Relaxed surfaces of BaSrOs2Ir2B4 (P-4m2)

Miller indices refer to the conventional cell with roughly a = 4.0 Å, c = 10.9 Å. A slab's termination, or an adsorbate's site, needn't be the most stable one. Unless it was free, the lattice is the bulk crystal's, which may come from another functional.

A (001) slab (8 B, 2 Ba, 4 Ir, 4 Os and 2 Sr atoms), relaxed in r2SCAN:
20
Lattice="5.6695 0 0 0 5.6695 0 0 0 26.6872" pbc="T T F"
Ba 0 0 8.21
B 2.835 0 10.106
B 0 2.835 10.106
Os 1.423 1.423 10.716
Ir 4.244 1.426 10.731
Ir 1.426 4.244 10.731
Os 4.246 4.246 10.716
B 0 0 11.366
B 2.835 2.835 11.374
Sr 2.835 0 13.344
Sr 0 2.835 13.344
B 0 0 15.314
B 2.835 2.835 15.321
Ir 1.409 1.409 15.957
Os 4.258 1.411 15.971
Os 1.411 4.258 15.971
Ir 4.26 4.26 15.957
B 2.835 0 16.582
B 0 2.835 16.582
Ba 2.835 2.835 18.477

A (001) slab (4 B, 1 Ba, 2 Ir, 2 Os and 1 Sr atoms), relaxed in r2SCAN with the first 5 atoms held:
10
Lattice="4.0089 0 0 0 4.0089 0 0 0 24.5195" pbc="T T F"
B 2.004 2.004 10.068
Ir 2.004 0 10.731
Os 0 2.004 10.718
B 0 0 11.359
Sr 2.004 2.004 13.344
Ba 0 0 8.052
B 0 0 15.322
Os 2.004 0 15.931
Ir 0 2.004 15.958
B 2.004 2.004 16.541
